Relaxed surfaces of Ta5GaSn2 (I4/mcm)

Miller indices refer to the conventional cell with roughly a = 10.6 Å, c = 5.2 Å. A slab's termination, or an adsorbate's site, needn't be the most stable one. Unless it was free, the lattice is the bulk crystal's, which may come from another functional.

A (101) slab (6 Ga, 12 Sn and 30 Ta atoms), relaxed in r2SCAN:
48
Lattice="7.916 0 0 0.8451 7.8708 0 0 0 28.1829" pbc="T T F"
Sn 0.566 5.174 7.846
Sn 5.61 2.6 7.999
Ta 3.891 0.387 8.084
Ga 1.318 1.114 8.079
Ta 5.683 5.562 8.219
Ta 2.87 3.427 8.39
Ta 7.542 7.81 8.651
Ta 2.829 6.45 9.124
Ta 7.837 2.877 9.665
Ta 2.923 1.627 10.409
Ta 4.811 4.235 10.374
Ga 0.549 0.378 10.62
Sn 5.147 7.013 10.562
Ta 7.715 5.944 10.719
Sn 2.002 4.226 11.038
Ta 5.926 1.325 11.118
Ta 2.819 6.602 12.273
Sn 6.765 3.666 12.432
Ta 1.053 1.968 12.85
Ta 3.998 3.629 12.933
Ga 8.24 7.534 12.874
Sn 3.62 0.841 13.199
Ta 5.856 6.232 13.219
Ta 1.006 4.929 13.753
Ta 6.065 1.423 14.429
Ta 1.215 0.12 14.964
Sn 3.451 5.511 14.984
Ta 3.073 2.723 15.25
Ta 6.018 4.384 15.333
Ga 7.592 6.69 15.309
Sn 0.305 2.686 15.751
Ta 5.097 7.621 15.91
Sn 5.069 2.126 17.144
Ta 1.144 5.027 17.065
Ta 7.272 0.409 17.464
Ga 6.522 5.975 17.563
Sn 2.769 7.21 17.621
Ta 2.26 2.118 17.809
Ta 4.148 4.725 17.774
Ta 7.15 3.475 18.518
Ta 5.087 7.773 19.059
Ta 8.29 6.413 19.532
Ta 4.201 2.925 19.793
Ta 1.388 0.79 19.964
Ga 5.753 5.238 20.104
Ta 3.18 5.965 20.098
Sn 1.461 3.752 20.184
Sn 6.505 1.178 20.337

A (100) slab (4 Ga, 8 Sn and 20 Ta atoms), relaxed in r2SCAN with the first 12 atoms held:
32
Lattice="5.1729 0 0 0 10.5805 0 0 0 26.1511" pbc="T T F"
Ta 0 2.98 11.18
Ta 2.586 7.6 11.18
Sn 2.586 1.787 12.217
Sn 0 8.794 12.217
Ta 2.586 4.54 12.74
Ta 0 6.04 12.74
Ta 0 0.75 13.411
Ta 2.586 9.831 13.411
Sn 0 3.504 13.934
Sn 2.586 7.077 13.934
Ta 2.586 2.31 14.971
Ta 0 8.271 14.971
Ta 2.586 0.736 7.939
Ta 0 9.844 7.939
Sn 0 2.103 8.444
Sn 2.586 8.478 8.444
Ta 2.586 2.865 9.713
Ta 0 7.715 9.713
Ga 1.293 5.29 10.332
Ga 3.88 5.29 10.332
Ta 1.293 0 10.357
Ta 3.88 0 10.357
Ga 1.293 0 15.819
Ga 3.88 0 15.819
Ta 1.293 5.29 15.794
Ta 3.88 5.29 15.794
Ta 0 2.425 16.438
Ta 2.586 8.156 16.438
Sn 2.586 3.188 17.707
Sn 0 7.393 17.707
Ta 0 4.554 18.212
Ta 2.586 6.027 18.212

A (110) slab (4 Ga, 8 Sn and 20 Ta atoms), relaxed in r2SCAN with the first 11 atoms held:
32
Lattice="5.1729 0 0 2.5865 7.4815 0 0 0 28.2859" pbc="T T F"
Ta 2.586 2.164 12.294
Ta 2.586 5.318 12.294
Sn 5.173 3.741 12.405
Ta 5.173 1.103 13.354
Ta 5.173 6.379 13.354
Sn 2.586 1.214 14.932
Ta 1.293 3.741 14.932
Ta 3.88 3.741 14.932
Sn 2.586 6.267 14.932
Ta 5.173 1.103 16.509
Ta 5.173 6.379 16.509
Sn 5.173 1.222 7.231
Sn 5.173 6.26 7.231
Ta 1.302 3.741 7.695
Ta 3.871 3.741 7.695
Ta 2.586 1.138 8.934
Ta 2.586 6.343 8.934
Ta 5.173 2.171 10.03
Ta 5.173 5.311 10.03
Sn 2.586 3.741 10.091
Ga 1.293 0 11.142
Ga 3.88 0 11.142
Sn 5.173 3.741 17.511
Ta 2.586 2.226 17.679
Ta 2.586 5.255 17.679
Ga 1.293 0 18.525
Ga 3.88 0 18.525
Ta 5.173 1.997 19.78
Ta 5.173 5.485 19.78
Sn 2.586 3.741 20.367
Ta 2.586 0.754 20.677
Ta 2.586 6.728 20.677

A (112) slab (10 Ga, 20 Sn and 50 Ta atoms), relaxed in r2SCAN:
80
Lattice="7.916 0 0 0 14.9631 0 0 0 27.1225" pbc="T T F"
Ta 6.702 3.741 7.648
Sn 2.885 11.222 7.647
Sn 5.277 1.245 8.224
Ta 2.565 2.213 8.183
Ta 2.565 5.268 8.183
Sn 5.277 6.237 8.224
Ta 3.677 8.627 8.433
Ta 3.677 13.818 8.433
Ga 1.203 7.588 8.476
Ga 1.203 14.857 8.476
Sn 7.556 11.222 9.265
Ta 7.795 2.061 9.465
Ta 7.795 5.421 9.465
Ta 6.624 8.522 9.453
Ta 6.624 13.922 9.453
Ta 4.752 3.741 9.615
Ta 4.828 11.222 9.72
Ta 1.844 9.651 10.2
Ta 1.844 12.793 10.2
Ta 2.965 1.128 10.54
Sn 1.917 3.741 10.531
Ta 2.965 6.354 10.54
Ga 0.527 0.028 11.15
Ga 0.527 7.453 11.15
Sn 4.318 8.731 11.188
Sn 4.318 13.714 11.188
Ta 5.912 1.051 11.535
Ta 5.912 6.43 11.535
Sn 6.791 3.741 11.765
Ta 6.858 9.643 11.981
Ta 6.858 12.801 11.981
Ta 4.066 3.741 12.331
Ta 4 11.222 12.314
Sn 1.171 11.222 12.7
Ta 1.002 2.187 12.863
Ta 1.002 5.294 12.863
Ta 2.056 8.596 13.087
Ta 2.056 13.849 13.087
Sn 3.535 1.234 13.561
Sn 3.535 6.248 13.561
Ga 7.493 7.507 13.561
Ga 7.493 14.938 13.561
Ta 5.015 8.596 14.035
Ta 5.015 13.849 14.035
Ta 6.069 2.187 14.26
Ta 6.069 5.294 14.26
Sn 5.9 11.222 14.423
Ta 3.005 3.741 14.792
Ta 3.071 11.222 14.808
Ta 0.213 9.643 15.142
Ta 0.213 12.801 15.142
Sn 0.28 3.741 15.357
Ta 1.159 1.051 15.588
Ta 1.159 6.43 15.588
Sn 2.753 8.731 15.935
Sn 2.753 13.714 15.935
Ga 6.544 0.028 15.973
Ga 6.544 7.453 15.973
Ta 4.106 1.128 16.583
Sn 5.154 3.741 16.592
Ta 4.106 6.354 16.583
Ta 5.227 9.651 16.923
Ta 5.227 12.793 16.923
Ta 2.243 11.222 17.403
Ta 2.319 3.741 17.507
Ta 7.192 2.061 17.657
Ta 7.192 5.421 17.657
Ta 0.447 8.522 17.67
Ta 0.447 13.922 17.67
Sn 7.431 11.222 17.858
Ga 5.868 7.588 18.646
Ga 5.868 14.857 18.646
Ta 3.394 8.627 18.69
Ta 3.394 13.818 18.69
Sn 1.793 1.245 18.899
Ta 4.506 2.213 18.939
Ta 4.506 5.268 18.939
Sn 1.793 6.237 18.899
Ta 0.369 3.741 19.474
Sn 4.186 11.222 19.476

A (211) slab (6 Ga, 12 Sn and 30 Ta atoms), relaxed in r2SCAN with the first 16 atoms held:
48
Lattice="7.916 0 0 -2.5353 10.4763 0 0 0 24.8397" pbc="T T F"
Ta 4.181 7.483 10.941
Ta 5.871 0.293 11.143
Ta 1.042 1.797 11.163
Ta 3.113 4.383 11.547
Ga -2.113 9.621 11.547
Sn 0.302 4.66 11.83
Sn 3.535 1.723 12.443
Ta 6.028 3.004 12.394
Ta -0.648 7.472 12.446
Sn 1.845 8.754 12.397
Sn 5.078 5.816 13.009
Ga 7.493 0.856 13.293
Ta 2.268 6.094 13.293
Ta 4.338 8.679 13.677
Ta -0.49 10.183 13.697
Ta 1.2 2.994 13.898
Sn 2.917 8.136 7.746
Ta 6.029 4.304 7.798
Ga 0.059 6.084 7.916
Ta 5.502 7.124 7.907
Ta 0.037 8.863 7.948
Sn 2.025 1.263 8.16
Ta 4.786 0.18 8.673
Sn 3.464 5.274 8.703
Ta 5.284 9.764 8.949
Sn 6.867 2.065 9.15
Ta 1.038 3.949 9.189
Ta 4.048 2.599 9.754
Ga -1.138 7.782 9.983
Ta 6.018 5.221 10.196
Ta 1.349 6.804 10.242
Ta 0.306 10.032 10.442
Ta 5.075 0.444 14.398
Ta 4.032 3.673 14.597
Ta -0.638 5.256 14.643
Ga 6.519 2.695 14.857
Ta 1.333 7.878 15.085
Ta 4.343 6.528 15.65
Sn -1.486 8.411 15.69
Ta 0.097 0.712 15.89
Sn 1.916 5.203 16.137
Ta 0.595 10.297 16.167
Sn 3.355 9.213 16.68
Ta 5.344 1.613 16.892
Ta -0.121 3.353 16.933
Ga 5.322 4.392 16.924
Ta -0.648 6.172 17.042
Sn 2.464 2.34 17.093

A (001) slab (8 Ga, 16 Sn and 40 Ta atoms), relaxed in r2SCAN:
64
Lattice="10.5805 0 0 0 10.5805 0 0 0 25.2458" pbc="T T F"
Ta 0 5.29 7.489
Ga 5.29 5.29 7.627
Sn 1.972 3.542 8.359
Sn 8.608 7.038 8.359
Sn 7.165 1.682 8.486
Sn 3.416 8.899 8.486
Ta 9.902 2.616 8.836
Ta 0.678 7.964 8.836
Ta 7.591 4.455 8.912
Ta 2.99 6.126 8.912
Ta 2.372 0.843 9.037
Ta 4.686 2.947 8.976
Ta 5.894 7.633 8.976
Ta 8.208 9.738 9.037
Ga 0 0 9.706
Ta 5.29 0 9.832
Ta 0 5.29 9.98
Ga 5.29 5.29 10.147
Ta 0.763 2.272 11.208
Ta 9.817 8.309 11.208
Ta 8.293 0.709 11.296
Ta 6.069 2.98 11.32
Ta 2.968 4.526 11.285
Ta 7.613 6.054 11.285
Ta 4.512 7.601 11.32
Ta 2.287 9.871 11.296
Sn 3.545 1.797 11.449
Sn 8.815 3.514 11.406
Sn 1.766 7.066 11.406
Sn 7.035 8.784 11.449
Ga 0 0 12.556
Ta 5.29 0 12.559
Ta 0 5.29 12.687
Ga 5.29 5.29 12.69
Sn 7.056 1.776 13.84
Sn 1.745 3.493 13.797
Sn 8.835 7.087 13.797
Sn 3.525 8.805 13.84
Ta 9.802 2.311 13.926
Ta 0.778 8.27 13.926
Ta 2.322 0.764 13.961
Ta 4.527 3.019 14.038
Ta 7.578 4.581 13.95
Ta 3.003 5.999 13.95
Ta 6.054 7.562 14.038
Ta 8.258 9.816 13.961
Ga 0 0 15.099
Ta 5.29 0 15.266
Ta 0 5.29 15.414
Ga 5.29 5.29 15.54
Ta 2.918 4.448 16.208
Ta 7.663 6.133 16.208
Ta 8.28 0.836 16.334
Ta 0.604 2.343 16.27
Ta 9.976 8.237 16.27
Ta 2.301 9.745 16.334
Ta 5.968 2.674 16.41
Ta 4.612 7.907 16.41
Sn 8.706 3.608 16.759
Sn 1.874 6.972 16.759
Sn 3.318 1.748 16.887
Sn 7.262 8.832 16.887
Ga 0 0 17.619
Ta 5.29 0 17.757

A (411) slab (10 Ga, 20 Sn and 50 Ta atoms), relaxed in r2SCAN:
80
Lattice="10.7787 0 0 1.4691 11.6853 0 0 0 25.4855" pbc="T T F"
Sn 11.35 9.431 7.492
Ga 8.108 6.579 7.668
Ta 7.36 0.405 7.772
Sn 9.868 1.703 7.835
Ta 3.365 8.687 7.795
Sn 2.948 1.699 7.891
Ta 7.88 3.837 8.117
Ta 5.558 5.549 8.139
Sn 2.636 6.029 8.065
Ta 0.926 3.85 8.348
Ta 6.016 10.986 8.341
Ga 6.066 8.227 8.365
Ta 8.513 9.385 8.462
Ta 2.702 11.234 8.561
Ta 5.672 2.205 8.783
Ta 10.593 6.779 8.804
Ta 3.625 3.803 9.697
Ta 10.77 11.245 9.832
Ga 4.342 9.603 10.023
Ta 1.86 8.442 10.076
Sn 6.371 0.013 10.334
Ta 0.695 1.942 10.309
Sn 9.622 4.582 10.253
Ta 4.495 6.852 10.362
Ta 7.72 6.857 10.401
Ta 8.224 2.147 10.502
Sn 6.265 4.423 10.491
Ta 3.381 0.521 10.661
Ta 1.635 5.169 10.754
Sn 9.739 8.794 10.814
Ta 6.723 9.323 11.135
Ga 2.408 10.967 11.139
Ta 5.445 2.254 12.02
Ga 9.893 0.724 12.243
Ta 10.594 6.473 12.184
Sn 2.526 2.918 12.257
Sn 2.53 7.213 12.62
Ta 10.342 3.411 12.717
Ta 7.833 4.765 12.711
Ta 4.439 4.895 12.747
Ta 4.085 9.548 12.738
Ta 11.47 9.678 12.774
Ta 8.96 11.032 12.769
Sn 5.994 7.23 12.866
Ga 7.941 2.034 13.243
Sn 5.998 11.525 13.228
Ta 8.708 7.97 13.301
Ta 1.61 0.504 13.465
Ga 6.116 3.477 14.346
Ta 1.801 5.121 14.35
Sn 9.564 5.649 14.672
Ta 6.889 9.274 14.731
Ta 3.674 2.237 14.825
Ta 9.609 0.611 14.983
Sn 2.259 10.021 14.995
Ta 4.029 7.592 15.124
Ta 11.582 7.587 15.085
Ta 6.36 0.816 15.177
Sn 0.684 2.745 15.151
Sn 9.68 9.861 15.233
Ta 6.664 6.002 15.409
Ga 4.182 4.84 15.463
Ta 8.533 3.198 15.653
Ta 4.899 10.64 15.788
Ta 1.383 0.553 16.702
Ta 8.709 7.665 16.682
Ta 5.822 3.21 16.924
Ta 10.79 5.058 17.023
Ta 2.508 3.457 17.145
Ga 2.457 6.217 17.121
Ta 7.598 10.593 17.138
Ta 2.966 8.895 17.347
Sn 5.888 8.415 17.42
Ta 11.422 10.606 17.369
Sn 4.107 1.059 17.594
Sn 7.966 1.055 17.65
Ta 10.474 2.353 17.713
Ta 5.159 5.756 17.69
Ga 11.195 7.865 17.817
Sn 7.953 5.013 17.994

A (321) slab (10 Ga, 20 Sn and 50 Ta atoms), relaxed in r2SCAN:
80
Lattice="7.916 0 0 3.6906 14.3305 0 0 0 26.8672" pbc="T T F"
Sn 9.152 11.25 7.157
Sn 3.475 4.464 7.332
Sn 2.048 0.112 7.713
Ga 6.65 6.597 7.709
Ta 8.158 8.775 8.014
Ta 1.196 3.011 8.215
Ta 6.346 11.545 8.193
Sn 6.725 1.4 8.312
Ta 9.171 6.006 8.477
Ta 8.489 13.548 8.491
Ga 5.656 8.922 8.586
Ta 3.386 10.197 8.626
Ta 5.984 4.224 8.756
Ta 3.978 1.859 8.866
Ta 4.061 6.757 8.979
Ta 3.551 12.929 8.974
Sn 9.824 8.425 10.1
Ta 3.045 3.912 10.198
Ta 6.535 13.339 10.319
Ta 7.242 7.342 10.411
Ta 0.937 1.456 10.467
Ga 5.022 11.11 10.46
Sn 8.166 4.478 10.551
Ta 7.506 10.174 10.679
Ta 9.674 14.237 10.866
Sn 5.156 5.617 11.238
Ta 4.431 8.593 11.2
Ta 6.059 2.769 11.269
Ta 10.377 11.163 11.311
Ta 2.375 6.067 11.559
Ga 4.182 13.302 11.576
Sn 3.519 1.609 11.7
Sn 8.065 12.628 12.506
Ta 9.276 8.14 12.803
Ga 7.514 1.017 12.867
Ta 1.238 3.256 12.868
Ta 7.265 5.71 13.108
Sn 6.545 8.669 13.08
Ta 5.551 11.503 13.084
Ta 4.136 4.113 13.339
Ta 2.09 0.057 13.528
Ta 4.366 6.998 13.783
Sn 3.371 9.831 13.787
Ta 10.568 12.791 13.759
Ta 4.988 0.914 13.999
Ga 6.628 3.153 14
Ta 8.556 10.36 14.065
Sn 1.851 5.872 14.361
Sn 2.706 2.56 15.167
Ga 5.734 5.198 15.291
Ta 7.541 12.434 15.309
Ta 8.082 1.4 15.598
Ta 7.455 7.338 15.556
Sn 4.761 12.883 15.629
Ta 5.485 9.908 15.667
Ta 8.158 4.264 16.002
Ta 2.411 8.327 16.189
Sn 9.667 14.022 16.317
Ta 5.289 2.713 16.4
Ga 4.895 7.39 16.407
Ta 3.382 5.161 16.548
Ta 10.591 11.158 16.456
Ta 3.181 0.258 16.669
Sn 8.009 10.075 16.767
Ta 6.365 5.571 17.893
Ta 5.855 11.743 17.888
Ta 2.248 2.311 18.001
Ta 3.933 14.276 18.111
Ta 6.53 8.303 18.241
Ga 4.261 9.579 18.281
Ta 1.428 4.952 18.376
Ta 8.661 12.495 18.39
Sn 7.417 2.77 18.556
Ta 5.03 1.158 18.652
Ta 3.57 6.956 18.674
Ta 9.675 9.726 18.853
Sn 4.178 4.058 19.154
Ga 3.266 11.904 19.159
Sn 6.441 14.036 19.536
Sn 8.68 7.25 19.71

A (111) slab (10 Ga, 20 Sn and 50 Ta atoms), relaxed in r2SCAN:
80
Lattice="11.7773 0 0 -2.2721 11.5561 0 0 0 25.5372" pbc="T T F"
Sn 8.376 0.803 7.434
Sn 4.145 0.953 7.916
Sn 0.929 7.63 8.153
Ga -1.682 11.125 8.342
Ga 5.566 5.094 8.369
Ta 4.201 10.518 8.428
Sn 1.632 3.318 8.524
Ta 7.951 6.44 8.454
Ta 10.824 1.83 8.573
Ta 2.981 5.905 8.555
Ta 10.021 8.424 8.603
Ta 6.376 2.442 8.732
Ta -0.386 5.165 8.665
Ta 0.695 10.229 9.059
Ta 7.552 10.545 9.07
Ta 5.444 7.747 9.151
Sn 8.896 3.9 9.312
Ta 4.067 3.386 10.055
Ta 2.981 8.437 10.238
Ta 2.093 1.069 10.254
Ta 5.438 0.42 10.445
Ta 8.683 1.241 10.484
Ta 10.113 6.33 10.572
Sn 7.857 8.226 10.603
Ga 11.299 0.498 10.804
Ta 1.405 5.67 10.751
Ga 4.266 5.995 10.813
Ta -0.527 3.26 10.891
Ta 6.958 5.58 10.862
Ta -1.535 9.693 10.903
Sn 5.227 10.173 10.942
Sn 6.369 2.889 11.647
Sn 1.016 10.549 11.784
Sn 1.919 3.283 12.353
Ta 8.826 3.961 12.429
Ta 5.583 7.811 12.425
Ta 0.342 7.899 12.446
Ta 7.551 10.44 12.434
Ta 4.118 1.519 12.628
Ga 2.936 7.023 12.688
Ga 10.186 1.558 12.849
Ta 9.004 7.062 12.909
Ta 1.003 0.682 13.091
Ta 7.539 0.77 13.112
Ta 4.295 4.62 13.108
Ta 3.299 9.698 13.103
Sn -0.575 5.298 13.184
Sn 9.834 9.589 13.753
Sn 6.753 5.692 13.89
Ta 1.872 5.321 14.646
Sn 5.622 9.965 14.595
Ta 0.607 10.445 14.634
Ga 8.856 2.586 14.724
Ta 6.164 3.001 14.675
Ga 1.823 8.083 14.733
Ta -0.06 2.911 14.786
Sn 5.265 0.355 14.934
Ta 3.009 2.252 14.965
Ta 4.439 7.341 15.053
Ta 7.684 8.162 15.092
Ta 10.141 0.144 15.3
Ta -0.749 7.512 15.283
Ta 9.055 5.195 15.483
Sn 4.226 4.682 16.225
Ta 7.678 0.834 16.386
Ta 3.298 9.593 16.467
Ta -1.623 9.909 16.478
Ta 6.746 6.139 16.805
Ta 3.101 0.157 16.934
Ta 1.731 3.416 16.872
Ta 10.141 2.676 16.983
Sn -0.287 5.263 17.013
Ta 2.298 6.752 16.964
Ta 5.17 2.141 17.084
Ta 6.649 9.619 17.109
Ga 7.556 3.487 17.169
Ga 0.754 9.013 17.195
Sn 0.415 0.951 17.385
Sn 8.977 7.629 17.621
Sn 4.746 7.778 18.103

A (210) slab (10 Ga, 20 Sn and 50 Ta atoms), relaxed in r2SCAN:
80
Lattice="5.1729 0 0 0 23.6587 0 0 0 25.9615" pbc="T T F"
Sn 0 18.972 7.341
Sn 0 8.554 7.627
Ta 2.586 9.945 7.77
Ta 2.586 14.301 7.777
Sn 0 0.515 8.097
Ga 1.322 4.814 8.091
Ga 3.851 4.814 8.091
Ta 2.586 2.455 8.255
Ta 2.586 7.254 8.414
Ta 0 11.34 8.491
Ta 1.303 16.714 8.563
Ta 3.87 16.714 8.563
Sn 0 14.19 8.749
Ta 0 21.397 8.654
Ta 2.586 19.784 9.039
Ta 2.586 22.776 9.098
Sn 2.586 11.99 9.611
Ta 0 2.963 9.665
Ta 0 6.545 9.74
Ta 1.29 9.461 10.337
Ta 3.883 9.461 10.337
Ta 0 18.919 10.369
Ta 2.586 14.63 10.544
Ta 2.586 4.175 10.577
Sn 2.586 1.376 10.689
Sn 2.586 17.495 10.885
Ga 1.312 21.257 10.953
Ga 3.861 21.257 10.953
Sn 2.586 7.016 11.14
Ta 0 12.558 11.12
Ta 0 23.624 11.098
Ta 0 15.942 11.211
Sn 0 4.695 11.949
Ta 2.586 11.792 12.446
Ta 2.586 23.029 12.573
Ta 0 7.429 12.658
Ta 2.586 19.601 12.656
Sn 0 10.284 12.808
Ta 1.301 2.366 12.981
Ta 3.872 2.366 12.981
Ga 1.288 14.195 12.981
Ga 3.885 14.195 12.981
Sn 0 18.106 13.154
Ta 2.586 8.789 13.306
Ta 0 20.962 13.304
Ta 2.586 5.361 13.388
Ta 2.586 16.598 13.515
Sn 0 0.037 14.012
Ta 0 12.449 14.751
Ta 0 15.833 14.841
Sn 2.586 21.374 14.821
Ta 0 4.766 14.864
Ga 1.312 7.133 15.009
Ga 3.861 7.133 15.009
Sn 2.586 10.895 15.076
Sn 2.586 3.355 15.272
Ta 2.586 0.556 15.384
Ta 2.586 13.76 15.417
Ta 0 9.471 15.592
Ta 1.29 18.93 15.625
Ta 3.883 18.93 15.625
Ta 0 21.845 16.222
Ta 0 1.769 16.296
Sn 2.586 16.401 16.35
Ta 2.586 5.614 16.864
Ta 2.586 8.606 16.922
Sn 0 14.2 17.212
Ta 0 6.993 17.307
Ta 1.303 11.676 17.399
Ta 3.87 11.676 17.399
Ta 0 17.05 17.471
Ta 2.586 21.136 17.547
Ta 2.586 2.277 17.707
Sn 0 4.217 17.864
Ga 1.322 23.577 17.871
Ga 3.851 23.577 17.871
Ta 2.586 14.089 18.185
Ta 2.586 18.445 18.192
Sn 0 19.836 18.334
Sn 0 9.419 18.62

A (110) slab (8 Ga, 16 Sn and 40 Ta atoms), relaxed in r2SCAN:
64
Lattice="5.1729 0 0 0 14.9631 0 0 0 29.8631" pbc="T T F"
Sn 0 1.18 7.234
Sn 0 6.302 7.234
Ta 1.261 3.741 7.777
Ta 3.912 3.741 7.777
Ta 2.586 0.989 9.061
Ta 2.586 6.493 9.061
Ta 0 8.3 9.213
Ta 0 14.145 9.213
Sn 0 11.222 9.396
Ta 0 2.179 10.03
Ta 0 5.302 10.03
Ta 2.586 9.426 10.121
Ta 2.586 13.018 10.121
Sn 2.586 3.741 10.167
Ga 1.295 0.114 11.326
Ga 3.878 0.114 11.326
Ga 1.295 7.367 11.326
Ga 3.878 7.367 11.326
Ta 0 9.679 12.072
Ta 0 12.766 12.072
Sn 2.586 11.222 12.317
Ta 2.586 2.187 12.449
Sn 0 3.741 12.396
Ta 2.586 5.294 12.449
Ta 2.586 8.593 13.369
Ta 2.586 13.852 13.369
Ta 0 1.196 13.507
Ta 0 6.286 13.507
Sn 0 8.713 14.799
Sn 0 13.732 14.799
Ta 1.304 11.222 14.896
Ta 3.869 11.222 14.896
Ta 1.283 3.741 14.967
Ta 3.89 3.741 14.967
Sn 2.586 1.232 15.064
Sn 2.586 6.25 15.064
Ta 2.586 8.677 16.356
Ta 2.586 13.767 16.356
Ta 0 1.111 16.494
Ta 0 6.37 16.494
Ta 0 9.669 17.414
Ta 0 12.776 17.414
Sn 0 3.741 17.546
Sn 2.586 11.222 17.467
Ta 2.586 2.197 17.791
Ta 2.586 5.284 17.791
Ga 1.291 7.596 18.537
Ga 3.881 7.596 18.537
Ga 1.291 14.849 18.537
Ga 3.881 14.849 18.537
Ta 0 1.945 19.742
Ta 0 5.537 19.742
Sn 0 11.222 19.696
Ta 2.586 9.661 19.833
Ta 2.586 12.784 19.833
Sn 2.586 3.741 20.467
Ta 2.586 0.818 20.65
Ta 2.586 6.663 20.65
Ta 0 8.47 20.802
Ta 0 13.974 20.802
Ta 1.326 11.222 22.086
Ta 3.847 11.222 22.086
Sn 2.586 8.661 22.629
Sn 2.586 13.783 22.629
